Relaxed structures from a DFT study of a vacancy of Mo in free-standing monolayer 2H-MoSe2

They can include metastable forms and reference structures, such as a clean host or a free molecule. Learned potentials proposed many of the starting structures, and made any amorphous part.

A slab (Mo35Se72, charge -1, net moment 1 μB), relaxed in HSE06:
107
Lattice="19.6876 0 0 -9.8438 17.05 0 0 0 19" pbc="T T F"
Se 3.321 1.92 7.846
Se -1.613 4.729 7.849
Se 3.236 13.235 7.847
Se 6.496 13.22 7.849
Se -6.558 13.289 7.844
Se 8.049 16.016 7.814
Se 4.851 16.065 7.849
Se 0.066 1.806 7.923
Se 16.465 1.837 7.883
Se 6.588 1.904 7.859
Se 9.861 1.898 7.859
Se 13.148 1.889 7.86
Se 1.654 4.742 7.855
Se 8.223 4.747 7.859
Se 11.504 4.739 7.859
Se 14.791 4.719 7.859
Se 4.942 4.754 7.86
Se -3.277 7.57 7.86
Se 0 7.572 7.859
Se 3.28 7.576 7.855
Se 6.574 7.59 7.858
Se 9.856 7.591 7.858
Se 13.133 7.581 7.859
Se -4.927 10.426 7.858
Se -1.651 10.413 7.855
Se 1.621 10.406 7.854
Se 4.899 10.402 7.851
Se 8.209 10.44 7.857
Se 11.483 10.447 7.856
Se -3.286 13.263 7.856
Se -0.02 13.251 7.854
Se 9.82 13.337 7.877
Se -4.911 16.113 7.851
Se -1.643 16.103 7.854
Se 1.615 16.091 7.853
Se -8.252 16.206 7.915
Mo 3.327 0.049 9.507
Mo 6.577 0.006 9.507
Mo 11.505 2.842 9.507
Mo 14.8 2.826 9.507
Mo -1.555 2.852 9.51
Mo 1.708 2.859 9.512
Mo 4.953 2.859 9.509
Mo 8.226 2.851 9.508
Mo -3.264 5.672 9.508
Mo 0.01 5.682 9.511
Mo 3.294 5.694 9.51
Mo 6.583 5.697 9.508
Mo 9.863 5.694 9.507
Mo 13.146 5.681 9.507
Mo -4.918 8.528 9.506
Mo -1.641 8.522 9.508
Mo 1.637 8.52 9.508
Mo 4.917 8.52 9.506
Mo 8.214 8.541 9.505
Mo 11.493 8.543 9.505
Mo 3.255 11.349 9.505
Mo 6.532 11.341 9.503
Mo -6.565 11.388 9.504
Mo -3.285 11.368 9.506
Mo -0.015 11.358 9.506
Mo 9.848 11.402 9.503
Mo -4.92 14.218 9.505
Mo -1.648 14.208 9.506
Mo 1.613 14.194 9.505
Mo 4.86 14.173 9.503
Mo 8.1 14.188 9.503
Mo -8.158 14.276 9.503
Mo -0.007 17.048 9.507
Mo 3.244 17.035 9.506
Mo 6.495 16.964 9.502
Se 0.064 1.811 11.105
Se 16.464 1.832 11.129
Se 8.21 10.442 11.15
Se 9.82 13.336 11.129
Se -8.25 16.205 11.095
Se 3.323 1.917 11.172
Se 6.589 1.903 11.158
Se 9.862 1.898 11.155
Se 13.148 1.888 11.153
Se -1.616 4.729 11.171
Se 1.655 4.744 11.166
Se 8.224 4.748 11.157
Se 11.504 4.739 11.155
Se 14.79 4.719 11.155
Se 4.943 4.754 11.158
Se -3.278 7.571 11.155
Se 0 7.575 11.159
Se 3.281 7.578 11.161
Se 6.575 7.592 11.154
Se 9.856 7.593 11.153
Se 13.132 7.582 11.153
Se -4.928 10.428 11.153
Se -1.651 10.415 11.158
Se 1.623 10.409 11.159
Se 4.9 10.405 11.158
Se 11.482 10.448 11.152
Se 3.238 13.236 11.161
Se 6.496 13.22 11.156
Se -6.56 13.29 11.164
Se -3.287 13.264 11.155
Se -0.02 13.251 11.158
Se 8.056 16.014 11.186
Se -4.911 16.111 11.161
Se -1.642 16.102 11.16
Se 1.616 16.09 11.159
Se 4.855 16.064 11.158

A slab (Mo35Se72, charge -1, net moment 3 μB), relaxed in HSE06:
107
Lattice="19.6876 0 0 -9.8438 17.05 0 0 0 19" pbc="T T F"
Se 9.844 1.891 7.849
Se -1.638 4.782 7.83
Se 1.638 4.782 7.83
Se -3.283 7.591 7.847
Se 0 7.604 7.845
Se 3.283 7.592 7.847
Se 6.561 7.573 7.85
Se 9.844 7.571 7.85
Se 13.127 7.573 7.85
Se -4.92 10.42 7.846
Se -1.64 10.428 7.846
Se 1.639 10.427 7.846
Se 4.919 10.42 7.846
Se -6.552 13.257 7.842
Se -3.275 13.257 7.85
Se 0 13.262 7.846
Se 3.275 13.256 7.85
Se 6.551 13.255 7.842
Se 9.844 13.256 7.845
Se -4.898 16.081 7.826
Se -1.637 16.1 7.848
Se 1.637 16.099 7.849
Se 4.898 16.079 7.826
Se 0 1.9 7.914
Se 3.251 1.878 7.866
Se 6.553 1.889 7.853
Se 13.135 1.888 7.853
Se 16.44 1.877 7.868
Se 4.914 4.731 7.851
Se 8.2 4.73 7.852
Se 11.488 4.729 7.851
Se 14.774 4.73 7.851
Se 8.2 10.414 7.852
Se 11.487 10.414 7.852
Se -8.246 16.125 7.934
Se 8.246 16.122 7.936
Mo 4.914 2.838 9.499
Mo 8.201 2.834 9.499
Mo 11.487 2.833 9.499
Mo 14.774 2.837 9.499
Mo -1.628 2.923 9.497
Mo 1.633 2.922 9.497
Mo -3.28 5.703 9.498
Mo 0 5.719 9.497
Mo 3.28 5.704 9.498
Mo 6.557 5.679 9.499
Mo 9.844 5.677 9.499
Mo 13.131 5.679 9.498
Mo -4.923 8.53 9.498
Mo -1.642 8.541 9.498
Mo 1.641 8.541 9.498
Mo 4.923 8.53 9.498
Mo 8.202 8.518 9.499
Mo 11.485 8.518 9.498
Mo -6.554 11.362 9.499
Mo -3.279 11.365 9.498
Mo 0 11.372 9.498
Mo 3.278 11.364 9.499
Mo 6.553 11.361 9.499
Mo 9.844 11.36 9.5
Mo -4.912 14.203 9.499
Mo -1.636 14.205 9.499
Mo 1.635 14.205 9.499
Mo 4.911 14.202 9.5
Mo 8.195 14.162 9.501
Mo 11.491 14.164 9.501
Mo -6.505 16.999 9.5
Mo -3.277 17.037 9.499
Mo 0 17.047 9.499
Mo 3.278 17.037 9.499
Mo 6.504 16.995 9.501
Se 0 1.883 11.055
Se 3.249 1.88 11.132
Se 6.553 1.889 11.146
Se 9.844 1.891 11.149
Se 13.135 1.888 11.146
Se 16.441 1.88 11.131
Se 4.913 4.732 11.146
Se 8.2 4.73 11.146
Se 11.488 4.73 11.146
Se 14.775 4.731 11.146
Se -3.283 7.591 11.149
Se 0 7.603 11.15
Se 3.282 7.591 11.149
Se 6.56 7.573 11.147
Se 9.844 7.571 11.148
Se 13.127 7.573 11.147
Se 8.2 10.413 11.146
Se 11.488 10.413 11.146
Se -3.275 13.256 11.148
Se 3.274 13.255 11.149
Se -8.242 16.121 11.07
Se -1.637 16.099 11.15
Se 1.636 16.099 11.149
Se 8.24 16.117 11.07
Se -1.637 4.782 11.164
Se 1.638 4.782 11.164
Se -4.919 10.419 11.151
Se -1.639 10.427 11.15
Se 1.639 10.427 11.151
Se 4.919 10.419 11.151
Se -6.551 13.255 11.157
Se 0 13.261 11.152
Se 6.549 13.254 11.157
Se 9.844 13.254 11.156
Se -4.898 16.081 11.173
Se 4.896 16.079 11.174

A slab (Mo35Se72, charge -2, net moment 4 μB), relaxed in r2SCAN+rVV10:
107
Lattice="19.822 0 0 -9.911 17.1663 0 0 0 19" pbc="T T F"
Se 6.611 1.907 7.85
Se 9.92 1.906 7.848
Se 13.233 1.9 7.848
Se -1.632 4.775 7.842
Se 1.655 4.799 7.834
Se 4.958 4.772 7.849
Se 8.266 4.771 7.849
Se 11.576 4.767 7.849
Se -3.299 7.63 7.846
Se -0.001 7.639 7.846
Se 3.302 7.637 7.845
Se 6.611 7.635 7.848
Se 9.918 7.636 7.848
Se 13.222 7.63 7.848
Se -4.953 10.493 7.845
Se -1.654 10.49 7.844
Se 1.641 10.488 7.843
Se 4.939 10.483 7.841
Se 8.26 10.503 7.845
Se 11.564 10.509 7.848
Se -3.298 13.348 7.845
Se -0.008 13.345 7.843
Se 3.278 13.337 7.839
Se 6.566 13.326 7.836
Se -6.593 13.365 7.833
Se -4.935 16.201 7.828
Se -1.648 16.208 7.844
Se 1.639 16.203 7.842
Se 4.92 16.188 7.839
Se 8.185 16.16 7.822
Se 0.044 1.869 7.907
Se 3.295 1.906 7.862
Se 16.568 1.872 7.863
Se 14.887 4.756 7.85
Se 9.902 13.4 7.857
Se -8.301 16.279 7.922
Mo 14.891 2.846 9.502
Mo -1.615 2.888 9.506
Mo 1.664 2.931 9.509
Mo 4.965 2.867 9.505
Mo 8.268 2.86 9.503
Mo 11.576 2.858 9.502
Mo -3.29 5.728 9.504
Mo 0.009 5.74 9.506
Mo 3.307 5.741 9.504
Mo 6.612 5.728 9.503
Mo 9.921 5.725 9.502
Mo 13.229 5.72 9.503
Mo -4.95 8.587 9.503
Mo -1.652 8.589 9.504
Mo 1.649 8.59 9.504
Mo 4.951 8.585 9.502
Mo 8.264 8.592 9.501
Mo 11.57 8.593 9.501
Mo -3.3 11.442 9.502
Mo -0.007 11.442 9.503
Mo 3.287 11.436 9.502
Mo 6.582 11.425 9.5
Mo -6.597 11.455 9.501
Mo 9.91 11.464 9.499
Mo -8.22 14.312 9.499
Mo -4.942 14.306 9.502
Mo -1.65 14.301 9.502
Mo 1.636 14.295 9.502
Mo 4.918 14.281 9.499
Mo 8.19 14.292 9.494
Mo -6.544 17.146 9.504
Mo 6.573 17.108 9.497
Mo -3.292 17.159 9.503
Mo -0.001 17.161 9.502
Mo 3.279 17.152 9.501
Se 0.046 1.881 11.118
Se 3.298 1.905 11.15
Se 16.566 1.867 11.14
Se 9.899 13.402 11.137
Se 8.205 16.171 11.149
Se -8.296 16.276 11.086
Se 6.613 1.906 11.158
Se 9.921 1.906 11.157
Se 13.233 1.898 11.156
Se -1.633 4.776 11.17
Se 1.657 4.802 11.178
Se 4.959 4.773 11.159
Se 8.267 4.771 11.156
Se 11.575 4.767 11.156
Se 14.886 4.755 11.156
Se -3.3 7.631 11.161
Se -0.001 7.641 11.163
Se 3.303 7.639 11.162
Se 6.612 7.636 11.156
Se 9.918 7.637 11.155
Se 13.22 7.631 11.156
Se -4.955 10.494 11.159
Se -1.655 10.491 11.162
Se 1.642 10.49 11.162
Se 4.941 10.485 11.162
Se 8.261 10.505 11.154
Se 11.563 10.51 11.153
Se -3.299 13.348 11.159
Se -0.008 13.345 11.162
Se 3.28 13.338 11.162
Se 6.57 13.33 11.159
Se -6.595 13.365 11.168
Se -4.933 16.199 11.178
Se -1.648 16.208 11.161
Se 1.641 16.202 11.162
Se 4.923 16.188 11.159

A slab (Mo35Se72, charge -2, net moment 2 μB), relaxed in r2SCAN+rVV10:
107
Lattice="19.822 0 0 -9.911 17.1663 0 0 0 19" pbc="T T F"
Se 6.579 1.896 7.847
Se 9.91 1.899 7.844
Se 13.241 1.896 7.847
Se -1.654 4.84 7.835
Se 1.652 4.84 7.835
Se 4.935 4.755 7.846
Se 8.25 4.752 7.845
Se 11.569 4.752 7.845
Se 14.885 4.755 7.846
Se 6.599 7.616 7.844
Se 9.91 7.612 7.843
Se 13.221 7.616 7.844
Se -3.304 7.656 7.838
Se -0.001 7.674 7.838
Se 3.302 7.656 7.839
Se -4.952 10.491 7.837
Se -1.651 10.51 7.839
Se 1.65 10.51 7.839
Se 4.951 10.492 7.838
Se 8.254 10.473 7.843
Se 11.566 10.473 7.843
Se -6.6 13.334 7.834
Se 6.599 13.335 7.835
Se 9.91 13.324 7.835
Se -3.301 13.351 7.84
Se 0 13.36 7.839
Se 3.301 13.352 7.841
Se -4.961 16.191 7.83
Se -1.656 16.211 7.842
Se 1.655 16.211 7.843
Se 4.962 16.192 7.832
Se 3.23 1.88 7.87
Se 16.589 1.88 7.871
Se -0.002 2.023 7.853
Se -8.329 16.191 7.904
Se 8.329 16.193 7.904
Mo 4.924 2.846 9.5
Mo 8.248 2.845 9.498
Mo 11.571 2.845 9.499
Mo 14.895 2.846 9.501
Mo -1.614 2.963 9.505
Mo 1.61 2.963 9.504
Mo 6.595 5.707 9.499
Mo 9.91 5.704 9.498
Mo 13.224 5.708 9.498
Mo -3.308 5.765 9.5
Mo -0.001 5.787 9.502
Mo 3.306 5.765 9.5
Mo -4.955 8.592 9.498
Mo -1.653 8.614 9.499
Mo 1.652 8.614 9.5
Mo 4.953 8.592 9.499
Mo 8.255 8.565 9.498
Mo 11.565 8.565 9.497
Mo -6.598 11.429 9.498
Mo -3.302 11.448 9.498
Mo 3.301 11.449 9.499
Mo 6.597 11.429 9.498
Mo 9.91 11.419 9.498
Mo 0 11.46 9.499
Mo 8.254 14.244 9.498
Mo 11.568 14.242 9.498
Mo -4.952 14.293 9.498
Mo -1.651 14.305 9.498
Mo 1.65 14.305 9.499
Mo 4.951 14.294 9.499
Mo -6.613 17.095 9.498
Mo 6.613 17.098 9.501
Mo -3.313 17.151 9.499
Mo -0.001 17.16 9.499
Mo 3.312 17.151 9.499
Se 3.233 1.877 11.13
Se 16.586 1.879 11.134
Se -8.333 16.193 11.09
Se 8.333 16.196 11.089
Se 6.58 1.896 11.151
Se 9.91 1.899 11.153
Se 13.239 1.896 11.152
Se -0.001 2.035 11.167
Se -1.655 4.843 11.17
Se 1.653 4.843 11.17
Se 4.937 4.755 11.153
Se 8.251 4.753 11.151
Se 11.569 4.753 11.151
Se 14.883 4.756 11.153
Se 6.6 7.617 11.152
Se 9.91 7.612 11.152
Se 13.22 7.617 11.152
Se -3.305 7.657 11.16
Se -0.001 7.676 11.163
Se 3.303 7.657 11.16
Se -4.952 10.492 11.158
Se -1.651 10.511 11.159
Se 1.65 10.511 11.159
Se 4.951 10.492 11.159
Se 8.254 10.473 11.153
Se 11.566 10.473 11.152
Se -6.6 13.334 11.162
Se 6.6 13.335 11.162
Se 9.91 13.324 11.162
Se -3.302 13.351 11.156
Se 0 13.36 11.158
Se 3.301 13.352 11.157
Se -4.962 16.19 11.167
Se -1.656 16.211 11.155
Se 1.655 16.211 11.155
Se 4.96 16.191 11.167

A slab (Mo35Se72, charge -2), relaxed in r2SCAN+rVV10:
107
Lattice="19.822 0 0 -9.911 17.1663 0 0 0 19" pbc="T T F"
Se 9.935 1.9 7.845
Se 13.262 1.889 7.846
Se 3.332 1.965 7.814
Se 14.905 4.736 7.846
Se -1.633 4.831 7.83
Se 1.68 4.84 7.837
Se 4.973 4.793 7.845
Se 8.279 4.763 7.844
Se 11.592 4.751 7.847
Se -3.301 7.647 7.843
Se 6.611 7.627 7.845
Se 9.925 7.615 7.844
Se 13.232 7.612 7.845
Se -0.001 7.668 7.838
Se 3.303 7.66 7.833
Se -4.96 10.497 7.839
Se -1.667 10.509 7.839
Se 1.631 10.502 7.84
Se 4.929 10.476 7.833
Se 8.247 10.463 7.846
Se 3.27 13.333 7.838
Se 6.56 13.292 7.839
Se 9.875 13.298 7.816
Se -6.634 13.364 7.822
Se -0.024 13.355 7.839
Se -4.98 16.228 7.821
Se -1.66 16.213 7.838
Se 1.638 16.201 7.843
Se 4.912 16.164 7.831
Se 16.635 1.839 7.89
Se 6.625 1.906 7.853
Se 0.059 2.024 7.87
Se 11.572 10.476 7.854
Se -3.337 13.371 7.857
Se 8.188 16.103 7.872
Se -8.607 16.413 8.325
Mo 3.399 0.112 9.499
Mo 11.598 2.842 9.5
Mo 14.924 2.827 9.5
Mo 4.974 2.886 9.499
Mo 8.286 2.857 9.499
Mo -1.539 2.958 9.499
Mo 1.749 2.955 9.499
Mo -3.292 5.744 9.5
Mo 6.627 5.725 9.499
Mo 9.933 5.709 9.5
Mo 13.248 5.7 9.5
Mo 0.009 5.779 9.499
Mo 3.323 5.781 9.499
Mo -4.952 8.592 9.5
Mo -1.654 8.61 9.499
Mo 1.649 8.607 9.499
Mo 4.947 8.588 9.5
Mo 8.266 8.564 9.5
Mo 11.579 8.561 9.5
Mo -3.319 11.45 9.5
Mo 3.282 11.434 9.5
Mo 6.565 11.397 9.5
Mo 9.899 11.415 9.5
Mo -6.593 11.455 9.5
Mo -0.02 11.455 9.5
Mo 8.226 14.173 9.501
Mo 11.513 14.166 9.501
Mo -5.007 14.334 9.5
Mo -1.664 14.315 9.5
Mo 1.628 14.293 9.5
Mo 4.911 14.268 9.501
Mo 6.58 17.019 9.501
Mo -3.307 17.148 9.5
Mo 3.29 17.145 9.5
Mo -0.006 17.159 9.5
Se -8.607 16.414 10.675
Se 16.635 1.84 11.11
Se 6.625 1.906 11.146
Se 0.059 2.025 11.129
Se 11.573 10.476 11.146
Se -3.337 13.371 11.142
Se 8.186 16.103 11.131
Se 9.935 1.9 11.155
Se 13.261 1.889 11.154
Se 3.332 1.965 11.184
Se 14.905 4.736 11.154
Se -1.633 4.831 11.169
Se 1.679 4.84 11.161
Se 4.973 4.793 11.154
Se 8.278 4.763 11.155
Se 11.591 4.752 11.152
Se -3.301 7.647 11.157
Se 6.61 7.627 11.154
Se 9.925 7.615 11.155
Se 13.232 7.612 11.155
Se -0.001 7.668 11.161
Se 3.302 7.659 11.166
Se -4.96 10.496 11.161
Se -1.667 10.509 11.16
Se 1.631 10.502 11.159
Se 4.928 10.476 11.167
Se 8.246 10.463 11.155
Se 3.27 13.332 11.162
Se 6.559 13.291 11.163
Se 9.875 13.297 11.186
Se -6.633 13.364 11.179
Se -0.024 13.355 11.16
Se -4.98 16.229 11.178
Se -1.66 16.213 11.161
Se 1.638 16.201 11.157
Se 4.91 16.165 11.17

A slab (Mo35Se72, charge -2, net moment 2 μB), relaxed in HSE06:
107
Lattice="19.6876 0 0 -9.8438 17.05 0 0 0 19" pbc="T T F"
Se -1.643 4.813 7.839
Se 1.643 4.813 7.838
Se -3.282 7.605 7.846
Se 0 7.624 7.845
Se 3.282 7.605 7.846
Se -4.919 10.419 7.846
Se -1.64 10.439 7.847
Se 1.64 10.439 7.847
Se 4.919 10.419 7.846
Se -6.557 13.241 7.842
Se 6.556 13.241 7.842
Se 9.844 13.223 7.839
Se -3.28 13.259 7.849
Se 0 13.269 7.847
Se 3.28 13.26 7.849
Se -4.928 16.079 7.835
Se 4.929 16.079 7.836
Se 3.21 1.867 7.878
Se 6.536 1.881 7.854
Se 9.844 1.885 7.852
Se 13.152 1.881 7.855
Se 16.478 1.866 7.879
Se 0 2.012 7.865
Se 4.903 4.722 7.855
Se 8.196 4.717 7.854
Se 11.492 4.718 7.854
Se 14.785 4.722 7.855
Se 6.556 7.562 7.853
Se 9.844 7.556 7.852
Se 13.132 7.562 7.853
Se 8.198 10.396 7.852
Se 11.489 10.396 7.851
Se -8.28 16.077 7.905
Se -1.645 16.1 7.85
Se 1.645 16.1 7.851
Se 8.281 16.077 7.907
Mo 4.894 2.825 9.5
Mo 8.194 2.823 9.5
Mo 11.494 2.823 9.5
Mo 14.794 2.825 9.501
Mo -1.603 2.953 9.504
Mo 1.604 2.954 9.504
Mo -3.285 5.727 9.501
Mo 3.285 5.727 9.5
Mo 6.552 5.666 9.5
Mo 9.844 5.663 9.5
Mo 13.136 5.667 9.5
Mo 0 5.752 9.502
Mo -4.921 8.533 9.5
Mo 4.922 8.533 9.5
Mo 8.201 8.502 9.5
Mo 11.487 8.503 9.5
Mo -1.642 8.557 9.5
Mo 1.642 8.557 9.5
Mo -6.554 11.349 9.499
Mo 6.554 11.348 9.499
Mo 9.844 11.335 9.498
Mo -3.28 11.37 9.499
Mo 0 11.382 9.499
Mo 3.281 11.37 9.499
Mo 8.206 14.14 9.497
Mo 11.482 14.14 9.497
Mo -4.92 14.195 9.498
Mo -1.64 14.207 9.499
Mo 1.64 14.207 9.499
Mo 4.92 14.195 9.499
Mo -6.568 16.974 9.497
Mo -3.292 17.033 9.499
Mo 0 17.042 9.499
Mo 3.292 17.033 9.5
Mo 6.568 16.974 9.499
Se 3.211 1.864 11.122
Se 6.536 1.88 11.145
Se 9.844 1.884 11.147
Se 13.151 1.88 11.145
Se 16.477 1.864 11.123
Se 4.903 4.722 11.146
Se 8.196 4.717 11.146
Se 11.492 4.718 11.146
Se 14.785 4.722 11.146
Se 6.556 7.562 11.146
Se 9.844 7.557 11.148
Se 13.132 7.562 11.147
Se 8.199 10.397 11.146
Se 11.489 10.397 11.147
Se -3.281 13.26 11.149
Se 3.28 13.26 11.149
Se -8.287 16.082 11.081
Se -1.645 16.1 11.148
Se 1.645 16.1 11.148
Se 8.287 16.081 11.083
Se 0 2.029 11.16
Se -1.644 4.815 11.165
Se 1.644 4.815 11.165
Se -3.282 7.606 11.154
Se 0 7.625 11.155
Se 3.282 7.606 11.154
Se -4.919 10.42 11.152
Se -1.64 10.44 11.152
Se 1.64 10.44 11.152
Se 4.919 10.42 11.153
Se -6.558 13.243 11.154
Se 6.558 13.242 11.154
Se 9.844 13.225 11.156
Se 0 13.269 11.151
Se -4.929 16.078 11.161
Se 4.929 16.078 11.162

A slab (Mo35Se72, charge -2, net moment 4 μB), relaxed in HSE06:
107
Lattice="19.6876 0 0 -9.8438 17.05 0 0 0 19" pbc="T T F"
Se -1.62 4.744 7.845
Se 1.645 4.77 7.837
Se 3.28 7.586 7.849
Se -1.644 10.42 7.849
Se 1.629 10.417 7.848
Se 4.906 10.411 7.847
Se 3.254 13.245 7.845
Se 6.518 13.233 7.842
Se -6.548 13.276 7.841
Se -0.009 13.255 7.849
Se 8.119 16.042 7.826
Se -4.899 16.089 7.834
Se 1.627 16.092 7.847
Se 4.883 16.076 7.844
Se 0.048 1.863 7.906
Se 3.273 1.894 7.871
Se 6.567 1.893 7.856
Se 9.853 1.893 7.854
Se 13.142 1.886 7.853
Se 16.455 1.857 7.867
Se 4.925 4.741 7.855
Se 8.211 4.738 7.855
Se 11.497 4.735 7.853
Se 14.786 4.725 7.855
Se -3.277 7.579 7.851
Se -0.001 7.588 7.85
Se 6.567 7.584 7.854
Se 9.851 7.585 7.854
Se 13.132 7.579 7.854
Se -4.921 10.423 7.852
Se 8.204 10.432 7.853
Se 11.486 10.438 7.856
Se -3.277 13.258 7.853
Se 9.833 13.31 7.868
Se -1.637 16.099 7.851
Se -8.25 16.174 7.943
Mo 4.934 2.849 9.504
Mo 8.213 2.841 9.501
Mo 11.498 2.839 9.5
Mo 14.789 2.827 9.499
Mo -1.603 2.869 9.501
Mo 1.654 2.917 9.506
Mo -3.268 5.69 9.501
Mo 0.009 5.703 9.502
Mo 3.286 5.705 9.502
Mo 6.569 5.689 9.501
Mo 9.854 5.687 9.5
Mo 13.139 5.681 9.5
Mo -4.916 8.528 9.501
Mo -1.641 8.532 9.501
Mo 1.638 8.532 9.501
Mo 4.917 8.527 9.501
Mo 8.208 8.533 9.501
Mo 11.491 8.534 9.501
Mo 6.536 11.347 9.5
Mo -6.552 11.377 9.502
Mo -3.278 11.364 9.502
Mo -0.007 11.364 9.501
Mo 3.264 11.358 9.5
Mo 9.843 11.385 9.5
Mo -8.161 14.211 9.504
Mo -4.907 14.209 9.504
Mo -1.638 14.204 9.502
Mo 1.624 14.198 9.5
Mo 4.881 14.183 9.498
Mo 8.129 14.188 9.494
Mo -6.49 17.029 9.506
Mo -3.268 17.042 9.503
Mo -0.001 17.045 9.501
Mo 3.255 17.035 9.499
Mo 6.522 16.992 9.494
Se 0.051 1.874 11.111
Se 3.276 1.896 11.14
Se 6.57 1.894 11.149
Se 9.855 1.894 11.148
Se 13.143 1.886 11.146
Se 16.454 1.853 11.129
Se 4.926 4.743 11.15
Se 8.212 4.739 11.147
Se 11.498 4.735 11.147
Se 14.786 4.723 11.146
Se 6.567 7.584 11.148
Se 9.851 7.585 11.147
Se 13.131 7.578 11.148
Se 8.204 10.432 11.147
Se 11.485 10.438 11.146
Se 9.828 13.31 11.131
Se 8.144 16.059 11.136
Se -8.24 16.17 11.076
Se -1.621 4.743 11.158
Se 1.646 4.774 11.169
Se -3.277 7.579 11.151
Se -0.001 7.589 11.153
Se 3.281 7.588 11.154
Se -4.92 10.422 11.151
Se -1.643 10.419 11.154
Se 1.63 10.418 11.154
Se 4.906 10.413 11.154
Se 3.256 13.247 11.154
Se 6.52 13.237 11.153
Se -6.548 13.274 11.166
Se -3.275 13.257 11.152
Se -0.007 13.255 11.154
Se -4.895 16.089 11.174
Se -1.635 16.099 11.153
Se 1.629 16.093 11.153
Se 4.888 16.077 11.15

A slab (Mo35Se72, charge -2), relaxed in HSE06:
107
Lattice="19.6876 0 0 -9.8438 17.05 0 0 0 19" pbc="T T F"
Se 3.316 1.955 7.822
Se -1.62 4.804 7.836
Se 1.671 4.806 7.848
Se 0.002 7.616 7.846
Se 3.283 7.608 7.84
Se -4.924 10.425 7.846
Se -1.654 10.438 7.847
Se 1.623 10.431 7.848
Se 4.898 10.404 7.841
Se 3.25 13.241 7.846
Se 6.518 13.201 7.848
Se 9.809 13.202 7.822
Se -6.589 13.271 7.829
Se -0.022 13.265 7.847
Se -4.942 16.122 7.828
Se -1.645 16.103 7.846
Se 4.874 16.052 7.836
Se 16.528 1.825 7.902
Se 6.585 1.893 7.861
Se 9.872 1.888 7.853
Se 13.175 1.876 7.855
Se 0.057 2.021 7.877
Se 8.226 4.73 7.852
Se 11.516 4.719 7.856
Se 14.807 4.704 7.855
Se 4.943 4.761 7.853
Se -3.277 7.596 7.851
Se 6.569 7.575 7.853
Se 9.861 7.562 7.852
Se 13.146 7.559 7.853
Se 8.193 10.391 7.853
Se 11.498 10.402 7.862
Se -3.314 13.281 7.865
Se 8.122 15.991 7.875
Se 1.628 16.091 7.852
Se -8.557 16.308 8.338
Mo 3.376 0.114 9.499
Mo 8.235 2.839 9.501
Mo 11.523 2.823 9.501
Mo 14.825 2.809 9.501
Mo 1.748 2.934 9.501
Mo 4.947 2.867 9.5
Mo -1.525 2.951 9.501
Mo -3.268 5.706 9.501
Mo 0.01 5.742 9.501
Mo 3.304 5.744 9.5
Mo 6.586 5.686 9.5
Mo 9.869 5.67 9.501
Mo 13.161 5.661 9.501
Mo -4.917 8.534 9.501
Mo 1.641 8.549 9.5
Mo 4.916 8.529 9.5
Mo 8.213 8.505 9.5
Mo 11.504 8.501 9.501
Mo -1.64 8.552 9.5
Mo 6.523 11.318 9.5
Mo 9.835 11.334 9.5
Mo -6.545 11.375 9.5
Mo -3.295 11.372 9.5
Mo -0.018 11.378 9.5
Mo 3.262 11.356 9.5
Mo 8.178 14.07 9.501
Mo 11.434 14.07 9.499
Mo -4.974 14.24 9.499
Mo -1.651 14.219 9.5
Mo 1.618 14.196 9.501
Mo 4.877 14.173 9.501
Mo 6.527 16.897 9.501
Mo -3.279 17.032 9.5
Mo -0.004 17.043 9.501
Mo 3.269 17.028 9.501
Se -8.558 16.309 10.659
Se 16.528 1.826 11.1
Se 6.585 1.893 11.139
Se 9.871 1.888 11.149
Se 13.175 1.876 11.148
Se 0.058 2.023 11.127
Se 8.226 4.731 11.149
Se 11.516 4.719 11.146
Se 14.807 4.704 11.148
Se 4.943 4.761 11.147
Se 6.569 7.575 11.147
Se 9.861 7.563 11.149
Se 13.146 7.559 11.149
Se 8.193 10.39 11.148
Se 11.498 10.402 11.139
Se -3.315 13.282 11.133
Se 8.123 15.991 11.126
Se 3.317 1.953 11.177
Se -1.62 4.805 11.167
Se 1.672 4.807 11.153
Se -3.276 7.597 11.15
Se 0.003 7.617 11.155
Se 3.283 7.608 11.16
Se -4.923 10.426 11.155
Se -1.654 10.439 11.154
Se 1.622 10.431 11.152
Se 4.898 10.404 11.16
Se 3.25 13.241 11.155
Se 6.518 13.2 11.154
Se 9.811 13.203 11.178
Se -6.588 13.272 11.17
Se -0.022 13.265 11.154
Se -4.944 16.121 11.17
Se -1.646 16.103 11.155
Se 1.628 16.091 11.15
Se 4.874 16.052 11.167
